Relaxed crystal structures

FeVO4 (F-43m), relaxed in PBE+U:
{"group": "F-43m", "cell": {"a": 8.281}, "sites": [["Fe", "4a", 0, 0, 0], ["V", "4c", 0.25, 0.25, 0.25], ["O", "16e", 0.1303, 0.1303, 0.1303]]}

FeVO4 (Cmcm), relaxed in PBE+U:
{"group": "Cmcm", "cell": {"a": 5.648, "b": 8.401, "c": 6.298}, "sites": [["Fe", "4a", 0, 0, 0], ["V", "4c", 0, 0.3546, 0.25], ["O", "8f", 0, 0.2356, 0.0371], ["O", "8g", 0.2634, 0.4739, 0.25]]}

Mn3FeO4 (P222), relaxed in r2SCAN+U:
{"group": "P222", "cell": {"a": 4.435, "b": 4.778, "c": 4.897}, "sites": [["Mn", "1a", 0, 0, 0], ["Mn", "1e", 0.5, 0.5, 0], ["Mn", "1f", 0.5, 0, 0.5], ["Fe", "1g", 0, 0.5, 0.5], ["O", "4u", 0.2458, 0.2525, 0.2512]]}

AgFeIn4O8 (F-43m), relaxed in r2SCAN+U:
{"group": "F-43m", "cell": {"a": 9.085}, "sites": [["Fe", "4a", 0, 0, 0], ["Ag", "4c", 0.25, 0.25, 0.25], ["In", "16e", 0.6231, 0.6231, 0.6231], ["O", "16e", 0.8723, 0.8723, 0.8723], ["O", "16e", 0.39, 0.39, 0.39]]}

LiFeIn4O8 (F-43m), relaxed in r2SCAN+U:
{"group": "F-43m", "cell": {"a": 8.905}, "sites": [["Fe", "4a", 0, 0, 0], ["Li", "4c", 0.25, 0.25, 0.25], ["In", "16e", 0.6221, 0.6221, 0.6221], ["O", "16e", 0.8728, 0.8728, 0.8728], ["O", "16e", 0.3819, 0.3819, 0.3819]]}
